Relaxed structures from a DFT study of an O vacancy near the interface of amorphous SiO2 on amorphous InGaZnO4 (model 2)

They can include metastable forms and reference structures, such as a clean host or a free molecule. Learned potentials proposed many of the starting structures, and made any amorphous part.

A reaction's end (Ga20H2In20O149Si35Zn20), relaxed in HSE06:
246
Lattice="11 0 0 0 11 0 0 0 26.7144" pbc="T T T"
In 8.325 5.671 0.037
O 6.94 1.39 0.126
O 3.528 9.078 0.122
In 10.993 9.051 0.088
Zn 9.001 1.153 0.209
O 7.221 3.879 0.516
Zn 10.697 3.516 0.624
O 6.714 6.86 0.729
Zn 5.866 0.083 0.931
O 6.817 9.43 0.914
O 9.741 10.566 0.994
Ga 2.543 10.544 1.109
Zn 2.68 7.587 1.224
O 9.789 7.883 1.373
Zn 2.327 2.599 1.73
O 3.982 6.285 1.716
O 4.227 0.034 1.807
O 9.487 2.401 1.751
O 1.468 9.191 1.813
O 0.969 4.09 2.033
O 9.043 5.338 2.05
O 1.629 0.879 2.153
Zn 10.726 6.543 2.332
In 8.511 9.257 2.283
Zn 10.548 0.772 2.438
In 7.898 3.442 2.599
In 5.748 6.679 2.595
O 1.507 6.849 2.943
O 3.504 3.372 2.978
In 2.871 5.296 3.213
O 6.601 2.052 3.414
O 7.473 7.664 3.454
Ga 4.557 10.296 3.493
O 8.924 10.852 3.547
O 6.763 5.096 3.645
Ga 1.631 8.605 3.639
O 3.527 8.793 3.738
In 0.091 3.65 3.849
Ga 8.502 6.002 3.799
O 6.354 10.225 3.779
Zn 4.798 2.438 4.026
Zn 1.906 0.833 4.245
O 0.164 1.672 4.241
Ga 7.357 0.696 4.443
O 9.156 4.069 4.384
O 4.454 6.299 4.422
O 10.086 6.705 4.404
O 3.847 0.66 4.513
O 0.914 10.029 4.615
O 1.552 4.675 5.102
Zn 6.881 8.712 5.122
Zn 10.079 0.137 5.156
Ga 5.744 5.184 5.332
O 1.782 7.806 5.549
Ga 3.717 7.757 5.458
O 4.566 3.701 5.599
O 8.616 1.376 5.673
O 5.024 9.053 5.979
In 0.244 6.372 6.123
O 6.641 6.763 6.142
O 8.314 9.59 6.1
Ga 2.778 3.664 6.161
O 6.16 0.983 6.269
O 2.372 1.854 6.322
In 9.025 3.281 6.417
O 7.053 4.259 6.401
In 4.289 0.112 6.535
Ga 1.093 9.516 6.462
O 0.003 0.014 6.921
O 3.959 6.721 7.026
O 9.559 5.345 7.088
Zn 7.855 0.428 7.31
Zn 6.155 2.722 7.252
Ga 7.756 5.834 7.308
O 2.69 9.915 7.275
Ga 0.888 1.529 7.419
O 10.865 3.048 7.423
O 10.868 8.366 7.446
Zn 5.549 7.785 7.503
Ga 9.045 8.869 7.58
O 2.794 4.167 7.919
O 8.038 2.323 8.162
O 1.052 6.14 8.185
Ga 2.958 6.01 8.359
O 8.213 7.429 8.359
O 4.364 0.658 8.615
Zn 0.018 4.526 8.685
O 8.377 10.156 8.779
Zn 3.293 2.549 8.908
O 5.373 3.087 8.972
O 7.203 5.28 9.04
O 1.597 1.499 9.124
O 5.426 8.794 9.064
Ga 0.651 7.863 9.226
In 3.538 9.739 9.184
O 2.567 7.775 9.536
Ga 5.652 4.676 9.833
O 4.225 5.838 9.759
Ga 8.702 6.23 9.825
Ga 8.526 2.792 9.852
O 0.52 9.628 10.032
Zn 9.83 10.59 10.014
O 9.464 4.448 10.151
O 10.306 7.145 10.241
O 9.832 1.541 10.299
In 7.022 9.01 10.324
In 5.242 1.369 10.431
Ga 0.59 2.01 10.547
O 0.973 3.836 10.783
O 3.742 2.756 10.886
Ga 3.702 7.11 11.105
O 3.508 10.593 11.082
O 7.248 2.346 11.159
O 7.875 7.144 11.223
O 6.159 10.719 11.291
H 6.057 4.827 11.433
O 8.723 9.759 11.509
Ga 2.63 3.918 11.674
O 5.316 7.888 11.85
In 1.567 10.155 11.753
Zn 10.541 4.712 11.917
O 0.913 1.145 12.12
O 3.049 5.679 12.173
In 7.743 0.539 12.35
In 9.7 8.001 12.26
O 2.697 8.261 12.26
Zn 6.567 3.441 12.838
O 10.804 6.342 12.832
In 4.352 9.628 12.79
In 6.742 6.587 12.87
Zn 1.561 6.92 13.17
O 0.266 9.143 13.25
O 2.294 3.563 13.423
O 6.26 1.664 13.505
H 5.083 4.04 13.47
O 7.899 4.8 13.482
O 10.165 3.505 13.578
O 9.113 0.714 13.787
O 2.443 10.447 13.798
In 0.81 2.173 13.909
O 8.218 7.694 13.908
In 3.67 4.971 14.191
O 5.492 10.374 14.283
O 5.334 6.45 14.394
Si 9.001 4.144 14.532
Si 1.131 9.824 14.472
Si 5.606 0.894 14.784
O 2.359 6.443 15.013
O 0.207 0.033 15.066
Si 9.568 0.041 15.149
O 4.186 1.576 15.202
O 8.092 3.076 15.35
Si 8.19 8.198 15.449
O 8.927 9.612 15.456
O 1.628 2.393 15.719
O 9.686 5.034 15.717
O 4.04 8.305 15.746
O 1.409 8.784 15.666
Si 5.32 7.321 15.77
O 6.645 8.191 15.948
Si 2.549 7.706 16.025
O 6.605 1.064 16.07
Si 3.149 2.385 16.125
O 3.814 3.967 16.179
O 9.244 0.969 16.418
Si 7.936 1.901 16.453
O 8.947 7.313 16.549
O 5.082 6.194 16.917
Si 9.333 5.852 17.079
Si 4.602 4.74 17.416
O 2.484 7.43 17.604
O 3.166 1.893 17.651
O 5.857 3.872 17.858
O 8.12 5.142 17.879
O 7.957 2.487 17.954
O 10.51 6.062 18.166
O 0.753 0.743 18.413
Si 7.343 3.868 18.492
O 3.611 4.844 18.657
Si 2.03 1.724 18.778
Si 2.531 7.872 19.157
O 1.423 3.14 19.264
O 9.876 9.742 19.255
O 2.941 9.413 19.392
Si 10.864 0.016 19.567
Si 10.828 6.488 19.704
O 1.089 7.484 19.745
O 2.907 1.025 19.95
O 3.605 7.037 20.01
O 7.333 3.882 20.101
Si 3.776 5.45 20.154
O 9.931 1.099 20.347
O 9.672 7.386 20.421
O 0.124 5.1 20.502
Si 2.562 10.549 20.494
Si 9.296 8.954 20.595
O 0.967 10.477 20.635
Si 1.266 3.954 20.653
O 5.237 5.257 20.738
O 2.648 4.716 21.035
O 7.709 9.024 20.963
Si 6.478 4.456 21.353
Si 9.409 0.557 21.789
O 0.995 2.835 21.785
O 9.828 9.945 21.826
O 7.79 0.51 21.897
O 3.224 10.391 21.929
O 5.868 3.257 22.241
O 7.355 5.475 22.212
Si 7.269 9.985 22.224
O 5.681 9.855 22.318
O 10.05 1.487 22.935
Si 4.413 10.583 22.981
Si 0.461 2.25 23.18
O 4.842 1.1 23.306
O 9.614 4.977 23.395
O 8.822 7.384 23.371
Si 8.254 5.865 23.492
Si 5.288 2.615 23.584
O 7.865 9.707 23.715
O 1.382 1.216 24.037
O 3.942 3.349 24.165
O 0.46 3.476 24.215
O 0.932 6 24.293
Si 8.883 8.636 24.393
O 3.919 9.91 24.352
Si 10.768 4.889 24.494
O 6.432 2.767 24.734
O 3.212 7.361 24.795
O 7.515 5.602 24.872
O 10.311 9.142 24.866
Si 2.058 6.383 25.389
Si 4.009 8.663 25.361
O 5.586 8.309 25.468
Si 1.199 1.285 25.66
Si 3.457 3.526 25.694
O 8.17 8.133 25.791
O 2.777 4.974 25.894
O 10.203 4.901 26.034
O 10.779 1.843 26.19
O 2.362 2.392 26.247
O 1.534 10.834 26.274
Si 6.339 2.849 26.353
Si 6.753 8.21 26.549
O 4.745 3.16 26.648
O 1.316 7.151 26.598
